Relaxed structures: F-43m TiPtGe(100) on Fm-3m Ba2MgWO6(100)

2 cells of TiPtGe(100) on 1 of Ba2MgWO6(100), with [001] along [011]; the film is strained by −3.8% and −3.8% in the plane and +4.7% along its normal. The learned potential PET-MAD placed the film on the substrate, for up to three pairs of terminations. DFT then relaxed up to 6 Å on each side of the interface, with the rest of the substrate held and the rest of the film rigid, and the same atoms of each slab alone.

The interface (10 Ba, 16 Ge, 5 Mg, 30 O, 16 Pt, 16 Ti and 5 W atoms), relaxed in r2SCAN+rVV10:
98
Lattice="5.7104 0 0 0 5.7104 0 0 0 60.48" pbc="T T F"
O 1.333 1.329 7.911
O 4.382 1.331 7.918
Mg 2.857 2.856 7.93
O 1.334 4.377 7.917
O 4.381 4.378 7.916
W 0.002 5.709 8.092
Ba 2.858 0.002 9.872
Ba 0.002 2.855 9.874
O 0.004 5.709 9.922
O 2.855 2.853 10.014
W 2.855 2.855 11.949
O 1.493 1.492 11.956
O 4.216 1.49 11.956
O 1.493 4.217 11.956
O 4.219 4.215 11.954
Mg 5.71 5.71 12.004
O 2.855 2.855 13.885
Ba 2.855 0 13.974
Ba 0 2.855 13.974
O 0 0 14.063
W 0 0 15.993
O 1.365 1.365 15.993
O 4.346 1.365 15.993
Mg 2.855 2.855 15.993
O 1.365 4.346 15.993
O 4.346 4.346 15.993
O 0 0 17.923
Ba 2.855 0 18.012
Ba 0 2.855 18.012
O 2.855 2.855 18.1
Mg 0 0 20.031
O 1.49 1.49 20.031
O 4.22 1.49 20.031
W 2.855 2.855 20.031
O 1.49 4.22 20.031
O 4.22 4.22 20.031
Ba 2.856 0 22.044
Ba 0 2.856 22.044
O 2.856 2.855 21.959
O 0 0 22.138
W 0.001 0.001 24.081
O 1.367 1.365 24.074
O 4.345 1.367 24.083
Mg 2.857 2.856 24.084
O 1.367 4.344 24.083
O 4.346 4.346 24.074
O 0.001 0.001 25.978
Ba 2.857 0 26.073
Ba 0.004 2.856 26.073
O 2.855 2.855 26.168
Pt 2.866 2.853 28.228
Ge 1.375 1.356 29.63
Ge 4.362 4.343 29.63
Ti 4.342 1.376 29.732
Ti 1.394 4.324 29.732
Pt 0.013 2.849 31.29
Pt 2.869 5.705 31.29
Ti 1.442 1.422 32.818
Ge 4.3 1.419 32.827
Ge 1.439 4.28 32.827
Ti 4.297 4.277 32.818
Pt 2.869 2.85 34.376
Pt 0.014 5.705 34.376
Ge 1.441 1.421 35.928
Ti 4.297 1.421 35.93
Ti 1.442 4.277 35.93
Ge 4.296 4.277 35.928
Pt 0.014 2.85 37.483
Pt 2.869 5.705 37.483
Ti 1.442 1.421 39.037
Ge 4.296 1.421 39.035
Ge 1.441 4.277 39.035
Ti 4.297 4.277 39.037
Pt 2.869 2.85 40.59
Pt 0.014 5.705 40.59
Ge 1.441 1.421 42.142
Ti 4.297 1.421 42.144
Ti 1.442 4.277 42.144
Ge 4.296 4.277 42.142
Pt 0.014 2.85 43.698
Pt 2.869 5.705 43.698
Ge 4.296 1.421 45.249
Ge 1.441 4.277 45.249
Ti 1.442 1.421 45.251
Ti 4.297 4.277 45.251
Pt 2.869 2.85 46.804
Pt 0.014 5.705 46.804
Ge 1.443 1.424 48.332
Ge 4.296 4.276 48.332
Ti 4.298 1.423 48.359
Ti 1.443 4.278 48.357
Pt 0.014 2.853 49.881
Pt 2.868 5.705 49.882
Ti 1.558 1.539 51.433
Ti 4.179 4.159 51.436
Ge 4.222 1.496 51.494
Ge 1.516 4.202 51.495
Pt 0.015 5.705 52.67

The strained slab of F-43m TiPtGe(100) alone (16 Ge, 16 Pt and 16 Ti atoms), relaxed in r2SCAN+rVV10:
48
Lattice="5.7104 0 0 0 5.7104 0 0 0 38.4" pbc="T T F"
Pt 2.874 2.849 7.047
Ge 1.363 1.338 8.262
Ti 4.408 1.315 8.336
Ti 1.341 4.383 8.336
Ge 4.384 4.359 8.261
Pt 0.019 2.849 9.904
Pt 2.874 5.704 9.904
Ti 1.447 1.422 11.428
Ge 4.305 1.418 11.44
Ge 1.443 4.28 11.44
Ti 4.301 4.276 11.429
Pt 2.874 2.849 12.989
Pt 0.019 5.704 12.989
Ge 1.445 1.42 14.541
Ti 4.302 1.42 14.543
Ti 1.446 4.276 14.543
Ge 4.3 4.276 14.541
Pt 0.019 2.849 16.096
Pt 2.874 5.704 16.096
Ti 1.446 1.42 17.65
Ge 4.3 1.42 17.648
Ge 1.445 4.276 17.648
Ti 4.302 4.276 17.65
Pt 2.874 2.849 19.203
Pt 0.019 5.704 19.203
Ge 1.445 1.42 20.755
Ti 4.302 1.42 20.757
Ti 1.446 4.276 20.757
Ge 4.3 4.276 20.755
Pt 0.019 2.849 22.31
Pt 2.874 5.704 22.31
Ti 1.446 1.42 23.864
Ge 4.3 1.42 23.862
Ge 1.445 4.276 23.862
Ti 4.302 4.276 23.864
Pt 2.874 2.849 25.418
Pt 0.019 5.704 25.418
Ge 1.448 1.423 26.945
Ge 4.3 4.275 26.945
Ti 4.302 1.422 26.972
Ti 1.448 4.277 26.97
Pt 0.018 2.852 28.494
Pt 2.873 5.704 28.495
Ti 1.563 1.538 30.046
Ti 4.183 4.158 30.049
Ge 4.227 1.495 30.107
Ge 1.521 4.201 30.108
Pt 0.02 5.704 31.283

The interface (10 Ba, 16 Ge, 5 Mg, 30 O, 16 Pt, 16 Ti and 5 W atoms), relaxed in r2SCAN+rVV10:
98
Lattice="5.7104 0 0 0 5.7104 0 0 0 57.6" pbc="T T F"
O 5.702 5.709 6.573
Ba 2.865 0.004 6.757
Ba 0.002 2.854 6.756
O 2.856 2.852 6.786
Mg 0 0 8.617
O 1.496 1.495 8.711
O 4.215 1.493 8.713
W 2.856 2.856 8.716
O 1.496 4.214 8.71
O 4.217 4.213 8.709
O 2.856 2.855 10.648
Ba 2.857 0.002 10.744
Ba 0 2.856 10.744
O 0.001 5.708 10.836
W 0 0 12.758
O 1.365 1.365 12.758
O 4.346 1.365 12.758
Mg 2.855 2.855 12.758
O 1.365 4.346 12.758
O 4.346 4.346 12.758
O 0 0 14.688
Ba 2.855 0 14.777
Ba 0 2.855 14.777
O 2.855 2.855 14.866
Mg 0 0 16.796
O 1.49 1.49 16.796
O 4.22 1.49 16.796
W 2.855 2.855 16.796
O 1.49 4.22 16.796
O 4.22 4.22 16.796
O 2.855 2.855 18.726
Ba 2.855 0 18.815
Ba 0 2.855 18.815
O 0 0 18.904
W 0.006 0.006 20.834
O 1.366 1.367 20.811
O 4.345 1.362 20.837
Mg 2.85 2.85 20.809
O 1.362 4.346 20.838
O 4.349 4.349 20.849
O 0.035 0.036 22.762
O 2.839 2.839 22.924
Ba 5.676 2.859 22.876
Ba 2.858 5.676 22.875
O 4.27 4.272 24.692
W 2.769 2.77 24.802
Mg 0.016 0.017 24.854
O 1.472 1.47 24.892
O 4.185 1.531 24.908
O 1.529 4.184 24.906
Pt 4.087 4.096 26.735
Ti 5.636 2.687 28.145
Ti 2.676 5.646 28.145
Ge 5.646 5.656 28.105
Ge 2.65 2.66 28.168
Pt 4.163 1.309 29.729
Pt 1.299 4.174 29.729
Ti 2.732 2.743 31.269
Ge 5.588 2.74 31.263
Ge 2.729 5.599 31.263
Ti 5.587 5.598 31.269
Pt 1.305 1.316 32.819
Pt 4.16 4.171 32.819
Ge 2.731 2.743 34.371
Ti 5.587 2.742 34.372
Ti 2.732 5.598 34.372
Ge 5.586 5.598 34.371
Pt 4.16 1.316 35.926
Pt 1.305 4.171 35.926
Ti 2.732 2.742 37.479
Ge 5.586 2.743 37.478
Ge 2.731 5.598 37.478
Ti 5.587 5.598 37.479
Pt 1.305 1.316 39.033
Pt 4.16 4.171 39.033
Ge 2.731 2.743 40.585
Ti 5.587 2.742 40.586
Ti 2.732 5.598 40.586
Ge 5.586 5.598 40.585
Pt 4.16 1.316 42.14
Pt 1.305 4.171 42.14
Ti 2.732 2.742 43.694
Ge 5.586 2.743 43.692
Ge 2.731 5.598 43.692
Ti 5.587 5.598 43.694
Pt 1.305 1.316 45.247
Pt 4.16 4.171 45.247
Ge 2.734 2.745 46.774
Ti 5.588 2.744 46.802
Ti 2.733 5.599 46.799
Ge 5.586 5.597 46.775
Pt 4.159 1.315 48.324
Pt 1.304 4.174 48.324
Ge 5.513 2.817 49.937
Ti 2.849 2.86 49.875
Ge 2.807 5.523 49.938
Ti 5.469 5.48 49.879
Pt 1.306 1.316 51.113

The interface (10 Ba, 16 Ge, 5 Mg, 30 O, 16 Pt, 16 Ti and 5 W atoms), relaxed in r2SCAN+rVV10:
98
Lattice="5.7104 0 0 0 5.7104 0 0 0 60.48" pbc="T T F"
O 2.858 2.857 7.448
Ba 5.708 2.857 7.582
O 1.432 1.504 9.338
O 4.282 1.503 9.339
W 2.856 2.855 9.273
O 1.432 4.206 9.339
O 4.281 4.206 9.338
Mg 0.001 0 9.567
Ba 2.855 0 11.336
O 2.857 2.855 11.262
Ba 0 2.856 11.423
O 0 5.708 11.527
W 0 0 13.442
O 1.365 1.365 13.442
O 4.346 1.365 13.442
Mg 2.855 2.855 13.442
O 1.365 4.346 13.442
O 4.346 4.346 13.442
O 0 0 15.372
Ba 2.855 0 15.461
Ba 0 2.855 15.461
O 2.855 2.855 15.55
Mg 0 0 17.48
O 1.49 1.49 17.48
O 4.22 1.49 17.48
W 2.855 2.855 17.48
O 1.49 4.22 17.48
O 4.22 4.22 17.48
O 2.855 2.855 19.41
Ba 2.855 0 19.499
Ba 0 2.855 19.499
O 0 0 19.587
W 0 0 21.518
O 1.365 1.365 21.518
O 4.346 1.365 21.518
Mg 2.855 2.855 21.518
O 1.365 4.346 21.518
O 4.346 4.346 21.518
O 5.708 0.006 23.447
Ba 5.707 2.847 23.509
Ba 2.855 0.01 23.616
O 2.853 2.862 23.661
O 1.45 4.173 25.54
O 4.255 4.171 25.524
Mg 0 5.657 25.487
O 1.496 1.492 25.56
O 4.193 1.489 25.595
W 2.848 2.876 25.574
Ba 5.699 2.67 27.301
O 2.829 3.107 27.638
Pt 0.922 5.341 28.723
Ti 2.808 3.447 29.501
Ge 2.587 0.874 30.036
Ti 5.241 0.958 30.152
Ge 5.335 3.757 30.191
Pt 1.131 2.317 31.573
Pt 3.933 5.166 31.668
Ti 2.498 0.896 33.159
Ge 5.372 0.906 33.175
Ge 2.512 3.739 33.155
Ti 5.383 3.735 33.164
Pt 3.936 2.319 34.725
Pt 1.08 5.174 34.725
Ge 2.507 0.89 36.277
Ti 5.363 0.89 36.278
Ti 2.508 3.746 36.278
Ge 5.362 3.746 36.277
Pt 1.08 2.319 37.832
Pt 3.936 5.174 37.832
Ti 2.508 0.89 39.385
Ge 5.362 0.89 39.384
Ge 2.507 3.746 39.384
Ti 5.363 3.746 39.385
Pt 3.936 2.319 40.939
Pt 1.08 5.174 40.939
Ge 2.507 0.89 42.491
Ti 5.363 0.89 42.492
Ti 2.508 3.746 42.492
Ge 5.362 3.746 42.491
Pt 1.08 2.319 44.046
Pt 3.936 5.174 44.046
Ti 2.508 0.89 45.6
Ge 5.362 0.89 45.598
Ge 2.507 3.746 45.598
Ti 5.363 3.746 45.6
Pt 3.936 2.319 47.153
Pt 1.08 5.174 47.153
Ge 2.507 0.89 48.681
Ti 5.364 0.891 48.705
Ti 2.509 3.747 48.708
Ge 5.365 3.748 48.68
Pt 1.079 2.319 50.23
Pt 3.935 5.177 50.23
Ti 2.39 0.773 51.784
Ge 5.438 0.815 51.844
Ge 2.433 3.82 51.843
Ti 5.479 3.864 51.781
Pt 3.937 2.319 53.019
